Relaxed structures: P-6m2 WC(11-20) on P42/mnm TaO2(100)

1 cell of WC(11-20) on 1 of TaO2(100), with [0001] along [001]; the film is strained by +0.7% and −1.7% in the plane and +0.4% along its normal. The learned potential PET-MAD placed the film on the substrate, for up to three pairs of terminations. DFT then relaxed up to 6 Å on each side of the interface, with the rest of the substrate held and the rest of the film rigid, and the same atoms of each slab alone.

The strained slab of P-6m2 WC(11-20) alone (8 C and 8 W atoms), relaxed in r2SCAN+rVV10:
16
Lattice="2.8534 0 0 0 4.948 0 0 0 23.04" pbc="T T F"
W 2.847 2.511 6.523
C 1.421 1.062 6.565
W 2.847 0.12 7.873
C 1.421 3.426 7.877
C 1.421 0.936 9.344
W 2.847 2.593 9.349
W 2.847 0.113 10.793
C 1.421 3.41 10.804
C 1.419 0.931 12.251
W 2.848 2.588 12.256
W 2.848 0.123 13.704
C 1.42 3.408 13.704
C 1.421 0.946 15.178
W 2.849 2.595 15.208
W 2.85 0.028 16.518
C 1.423 3.526 16.481
